Relaxed structures: P-6m2 NbN(10-10) on Pmmn Ag3Sn(001)

10 cells of NbN(10-10) on 3 of Ag3Sn(001), with [1-210] along [010]; the film is strained by +2.1% and −0.5% in the plane and −0.4% along its normal. The learned potential PET-MAD placed the film on the substrate, for up to three pairs of terminations. DFT then relaxed up to 6 Å on each side of the interface, with the rest of the substrate held and the rest of the film rigid, and the same atoms of each slab alone.

The interface (54 Ag, 50 N, 50 Nb and 18 Sn atoms), relaxed in r2SCAN+rVV10:
172
Lattice="0 6.0215 0 -14.2905 0 0 0 0 40.32" pbc="T T F"
Sn -11.908 0.001 6.822
Sn -7.144 0.001 6.822
Sn -2.381 0.001 6.822
Ag -11.907 3.011 7.055
Ag -7.143 3.011 7.055
Ag -2.38 3.011 7.055
Ag -14.287 1.472 7.697
Ag -9.523 1.472 7.697
Ag -4.76 1.472 7.697
Ag -14.289 4.548 7.701
Ag -9.525 4.548 7.701
Ag -4.762 4.548 7.701
Ag -11.908 1.474 9.45
Ag -7.144 1.474 9.45
Ag -2.381 1.474 9.45
Ag -11.908 4.544 9.452
Ag -7.145 4.544 9.452
Ag -2.381 4.544 9.452
Sn -9.527 3.009 10.307
Sn -4.764 3.009 10.307
Sn 0 3.009 10.307
Ag -9.529 6.021 10.252
Ag -4.765 6.021 10.252
Ag -0.002 6.021 10.252
Sn -11.909 0 12.032
Sn -7.145 0 12.032
Sn -2.382 0 12.032
Ag -11.909 3.011 12.057
Ag -7.145 3.011 12.057
Ag -2.382 3.011 12.057
Ag -9.527 1.505 12.904
Ag -4.763 1.505 12.904
Ag 0 1.505 12.904
Ag -9.527 4.517 12.904
Ag -4.763 4.517 12.904
Ag 0 4.517 12.904
Ag -11.909 1.506 14.588
Ag -7.145 1.506 14.588
Ag -2.382 1.506 14.588
Ag -11.909 4.516 14.588
Ag -7.145 4.516 14.588
Ag -2.382 4.516 14.588
Ag -9.527 0 15.434
Ag -4.763 0 15.434
Ag 0 0 15.434
Sn -9.527 3.011 15.46
Sn -4.763 3.011 15.46
Sn 0 3.011 15.46
Ag -11.903 3.022 17.114
Sn -11.905 0.011 17.165
Ag -7.122 3.021 17.199
Ag -2.387 3.021 17.19
Sn -7.137 0.01 17.278
Sn -2.364 0.01 17.259
Ag -9.463 1.497 18.055
Ag -4.761 1.488 18.059
Ag -0.025 1.5 18.065
Ag -9.463 4.547 18.054
Ag -0.024 4.544 18.064
Ag -4.762 4.555 18.06
Ag -11.891 1.536 19.585
Ag -11.89 4.518 19.585
Ag -2.324 1.554 19.8
Ag -2.323 4.497 19.799
Ag -7.155 1.554 19.854
Ag -7.157 4.498 19.856
Ag -4.722 0.015 20.52
Sn -4.707 3.027 20.544
Ag -14.177 0.018 20.603
Ag -9.613 0.018 20.562
Sn -14.063 3.029 20.608
Sn -9.711 3.028 20.574
N -13.21 0.025 22.74
N -10.342 0.025 22.74
N -4.63 0.025 22.748
N -13.244 3.035 22.698
N -10.316 3.035 22.698
N -4.634 3.035 22.714
N -7.484 0.025 22.78
N -1.774 0.025 22.774
N -7.486 3.036 22.798
N -1.767 3.036 22.79
Nb -11.778 1.513 23.359
Nb -8.89 1.524 23.405
Nb -6.076 1.523 23.39
Nb -3.184 1.522 23.383
Nb -0.366 1.524 23.413
Nb -8.89 4.548 23.405
Nb -6.076 4.549 23.389
Nb -3.184 4.55 23.383
Nb -0.366 4.548 23.413
Nb -11.777 4.56 23.358
N -13.199 1.534 25.086
N -10.35 1.535 25.083
N -7.486 1.529 25.117
N -4.629 1.534 25.09
N -1.773 1.529 25.114
N -13.199 4.538 25.086
N -10.35 4.538 25.083
N -7.486 4.543 25.117
N -4.629 4.538 25.09
N -1.773 4.543 25.114
Nb -11.774 0.025 25.929
Nb -8.918 0.025 25.946
Nb -6.056 0.025 25.943
Nb -3.202 0.025 25.941
Nb -0.341 0.025 25.949
Nb -11.774 3.036 25.926
Nb -8.917 3.036 25.947
Nb -6.057 3.036 25.943
Nb -3.201 3.036 25.941
Nb -0.341 3.036 25.95
N -13.203 0.026 27.64
N -10.345 0.026 27.64
N -7.487 0.026 27.64
N -4.629 0.026 27.64
N -1.771 0.026 27.64
N -13.203 3.036 27.64
N -10.345 3.036 27.64
N -7.487 3.036 27.64
N -4.629 3.036 27.64
N -1.771 3.036 27.64
Nb -11.775 1.531 28.482
Nb -8.916 1.531 28.482
Nb -6.058 1.531 28.482
Nb -3.2 1.531 28.482
Nb -0.342 1.531 28.482
Nb -11.775 4.542 28.482
Nb -8.916 4.542 28.482
Nb -6.058 4.542 28.482
Nb -3.2 4.542 28.482
Nb -0.342 4.542 28.482
N -13.206 1.53 30.183
N -10.348 1.53 30.183
N -7.49 1.53 30.183
N -4.632 1.53 30.183
N -1.774 1.53 30.183
N -13.206 4.541 30.183
N -10.348 4.541 30.183
N -7.49 4.541 30.183
N -4.632 4.541 30.183
N -1.774 4.541 30.183
Nb -11.775 0.025 31.035
Nb -8.917 0.025 31.035
Nb -6.059 0.025 31.035
Nb -3.201 0.025 31.035
Nb -0.343 0.025 31.035
Nb -11.775 3.035 31.035
Nb -8.917 3.035 31.035
Nb -6.059 3.035 31.035
Nb -3.201 3.035 31.035
Nb -0.343 3.035 31.035
N -13.206 0.023 32.726
N -10.348 0.023 32.726
N -7.489 0.023 32.726
N -4.631 0.023 32.726
N -1.773 0.023 32.726
N -13.206 3.034 32.726
N -10.348 3.034 32.726
N -7.489 3.034 32.726
N -4.631 3.034 32.726
N -1.773 3.034 32.726
Nb -11.775 1.529 33.533
Nb -8.917 1.529 33.533
Nb -6.059 1.529 33.533
Nb -3.201 1.529 33.533
Nb -0.342 1.529 33.533
Nb -11.775 4.54 33.533
Nb -8.917 4.54 33.533
Nb -6.059 4.54 33.533
Nb -3.201 4.54 33.533
Nb -0.342 4.54 33.533

The strained slab of P-6m2 NbN(10-10) alone (50 N and 50 Nb atoms), relaxed in r2SCAN+rVV10:
100
Lattice="0 6.0215 0 -14.2905 0 0 0 0 24" pbc="T T F"
N -13.186 0.037 6.642
N -10.328 0.037 6.642
N -7.47 0.037 6.642
N -4.612 0.037 6.642
N -1.754 0.037 6.642
N -13.186 3.048 6.642
N -10.328 3.048 6.642
N -7.47 3.048 6.642
N -4.612 3.048 6.642
N -1.754 3.048 6.642
Nb -11.757 1.542 7.221
Nb -8.899 1.542 7.221
Nb -6.041 1.542 7.221
Nb -3.183 1.542 7.221
Nb -0.324 1.542 7.221
Nb -11.757 4.553 7.221
Nb -8.899 4.553 7.221
Nb -6.041 4.553 7.221
Nb -3.183 4.553 7.221
Nb -0.324 4.553 7.221
N -13.186 1.543 8.981
N -10.328 1.543 8.981
N -7.47 1.543 8.981
N -4.612 1.543 8.981
N -1.753 1.543 8.981
N -13.186 4.553 8.981
N -10.328 4.553 8.981
N -7.47 4.553 8.981
N -4.612 4.553 8.981
N -1.753 4.553 8.981
Nb -11.757 0.037 9.812
Nb -8.899 0.037 9.812
Nb -6.041 0.037 9.812
Nb -3.182 0.037 9.812
Nb -0.324 0.037 9.812
Nb -11.757 3.048 9.812
Nb -8.899 3.048 9.812
Nb -6.041 3.048 9.812
Nb -3.182 3.048 9.812
Nb -0.324 3.048 9.812
N -13.186 0.037 11.516
N -10.328 0.037 11.516
N -7.47 0.037 11.516
N -4.611 0.037 11.516
N -1.753 0.037 11.516
N -13.186 3.048 11.516
N -10.328 3.048 11.516
N -7.47 3.048 11.516
N -4.611 3.048 11.516
N -1.753 3.048 11.516
Nb -11.757 1.543 12.358
Nb -8.899 1.543 12.358
Nb -6.041 1.543 12.358
Nb -3.183 1.543 12.358
Nb -0.325 1.543 12.358
Nb -11.757 4.553 12.358
Nb -8.899 4.553 12.358
Nb -6.041 4.553 12.358
Nb -3.183 4.553 12.358
Nb -0.325 4.553 12.358
N -13.189 1.542 14.059
N -10.33 1.542 14.059
N -7.472 1.542 14.059
N -4.614 1.542 14.059
N -1.756 1.542 14.059
N -13.189 4.553 14.059
N -10.33 4.553 14.059
N -7.472 4.553 14.059
N -4.614 4.553 14.059
N -1.756 4.553 14.059
Nb -11.758 0.037 14.911
Nb -8.9 0.037 14.911
Nb -6.042 0.037 14.911
Nb -3.183 0.037 14.911
Nb -0.325 0.037 14.911
Nb -11.758 3.047 14.911
Nb -8.9 3.047 14.911
Nb -6.042 3.047 14.911
Nb -3.183 3.047 14.911
Nb -0.325 3.047 14.911
N -13.188 0.035 16.602
N -10.33 0.035 16.602
N -7.472 0.035 16.602
N -4.614 0.035 16.602
N -1.756 0.035 16.602
N -13.188 3.046 16.602
N -10.33 3.046 16.602
N -7.472 3.046 16.602
N -4.614 3.046 16.602
N -1.756 3.046 16.602
Nb -11.757 1.541 17.409
Nb -8.899 1.541 17.409
Nb -6.041 1.541 17.409
Nb -3.183 1.541 17.409
Nb -0.325 1.541 17.409
Nb -11.757 4.552 17.409
Nb -8.899 4.552 17.409
Nb -6.041 4.552 17.409
Nb -3.183 4.552 17.409
Nb -0.325 4.552 17.409
